Relaxed crystal structures

RbMnSbSe3 (Cmc21), relaxed in r2SCAN+rVV10:
{"group": "Cmc2_1", "cell": {"a": 4.159, "b": 14.998, "c": 11.152}, "sites": [["Rb", "4a", 0, 0.2403, 0], ["Mn", "4a", 0, 0.0422, 0.4967], ["Sb", "4a", 0, 0.4974, 0.7455], ["Se", "4a", 0, 0.1267, 0.6902], ["Se", "4a", 0, 0.129, 0.3049], ["Se", "4a", 0, 0.443, 0.5165]]}

RbMnAs (P4/nmm), relaxed in r2SCAN+rVV10:
{"group": "P4/nmm", "origin": 2, "cell": {"a": 4.381, "c": 8.142}, "sites": [["Rb", "2c", 0.25, 0.25, 0.6446], ["Mn", "2a", 0.75, 0.25, 0], ["As", "2c", 0.25, 0.25, 0.1729]]}

RbMnBi (P4/nmm), relaxed in r2SCAN+rVV10:
{"group": "P4/nmm", "origin": 2, "cell": {"a": 4.796, "c": 8.577}, "sites": [["Rb", "2c", 0.25, 0.25, 0.651], ["Mn", "2a", 0.75, 0.25, 0], ["Bi", "2c", 0.25, 0.25, 0.1871]]}

Rb2MnS2 (Ibam), relaxed in r2SCAN+rVV10:
{"group": "Ibam", "cell": {"a": 7.073, "b": 13.12, "c": 6.184}, "sites": [["Rb", "8j", 0.156, 0.3518, 0], ["Mn", "4a", 0, 0, 0.25], ["S", "8j", 0.1852, 0.1, 0]]}

RbMn4As3 (P4/mmm), relaxed in r2SCAN+rVV10:
{"group": "P4/mmm", "cell": {"a": 4.182, "c": 10.157}, "sites": [["Rb", "1a", 0, 0, 0], ["Mn", "4i", 0, 0.5, 0.347], ["As", "1b", 0, 0, 0.5], ["As", "2h", 0.5, 0.5, 0.2103]]}

RbMn2AsS (I4mm), relaxed in r2SCAN+rVV10:
{"group": "I4mm", "cell": {"a": 4.092, "c": 13.94}, "sites": [["Rb", "2a", 0, 0, 0], ["Mn", "4b", 0, 0.5, 0.2522], ["As", "2a", 0, 0, 0.6486], ["S", "2a", 0, 0, 0.3488]]}

RbMn2AsS (I4mm), relaxed in HSE06:
{"group": "I4mm", "cell": {"a": 4.225, "c": 14.229}, "sites": [["Rb", "2a", 0, 0, 0], ["Mn", "4b", 0, 0.5, 0.2463], ["As", "2a", 0, 0, 0.6455], ["S", "2a", 0, 0, 0.3418]]}

RbMnAs (P4/nmm), relaxed in HSE06:
{"group": "P4/nmm", "origin": 2, "cell": {"a": 4.484, "c": 8.268}, "sites": [["Rb", "2c", 0.25, 0.25, 0.6507], ["Mn", "2a", 0.75, 0.25, 0], ["As", "2c", 0.25, 0.25, 0.1731]]}

RbMnSe2 (I-4m2), relaxed in r2SCAN+rVV10:
{"group": "I-4m2", "cell": {"a": 3.929, "c": 14.346}, "sites": [["Rb", "2a", 0, 0, 0], ["Mn", "2c", 0, 0.5, 0.25], ["Se", "4e", 0, 0, 0.3516]]}

RbMn4AsS3 (Amm2), relaxed in r2SCAN+rVV10:
{"group": "Amm2", "cell": {"a": 5.706, "b": 5.68, "c": 14.118}, "sites": [["Rb", "2a", 0, 0, 0], ["Mn", "8f", 0.2536, 0.2474, 0.252], ["As", "2b", 0.5, 0, 0.1458], ["S", "2a", 0, 0, 0.662], ["S", "2a", 0, 0, 0.3462], ["S", "2b", 0.5, 0, 0.846]]}

RbMn2AsS (Cmcm), relaxed in r2SCAN+rVV10:
{"group": "Cmcm", "cell": {"a": 5.787, "b": 14.054, "c": 5.784}, "sites": [["Rb", "4c", 0, 0.75, 0.25], ["Mn", "8e", 0.2464, 0, 0], ["As", "4c", 0, 0.1061, 0.25], ["S", "4c", 0, 0.4079, 0.25]]}

RbMn4AsS3 (I4mm), relaxed in r2SCAN+rVV10:
{"group": "I4mm", "cell": {"a": 4.142, "c": 22.567}, "sites": [["Rb", "2a", 0, 0, 0], ["Mn", "4b", 0, 0.5, 0.1487], ["Mn", "4b", 0, 0.5, 0.3396], ["As", "2a", 0, 0, 0.5843], ["S", "2a", 0, 0, 0.2036], ["S", "2a", 0, 0, 0.789], ["S", "2a", 0, 0, 0.3977]]}

RbMn2AsS (Cmmm), relaxed in r2SCAN+rVV10:
{"group": "Cmmm", "cell": {"a": 5.783, "b": 14.047, "c": 5.783}, "sites": [["Rb", "2b", 0.5, 0, 0], ["Rb", "2d", 0, 0, 0.5], ["Mn", "8m", 0.25, 0.25, 0.2471], ["As", "4i", 0, 0.1451, 0], ["S", "4j", 0, 0.3437, 0.5]]}

RbMn2AsS (Pnma), relaxed in r2SCAN+rVV10:
{"group": "Pnma", "cell": {"a": 10.046, "b": 4.212, "c": 10.799}, "sites": [["Rb", "4c", 0.2513, 0.25, 0.3247], ["Mn", "4c", 0.0382, 0.25, 0.6092], ["Mn", "4c", 0.0899, 0.25, 0.0459], ["As", "4c", 0.4727, 0.25, 0.6629], ["S", "4c", 0.3529, 0.25, 0.0401]]}
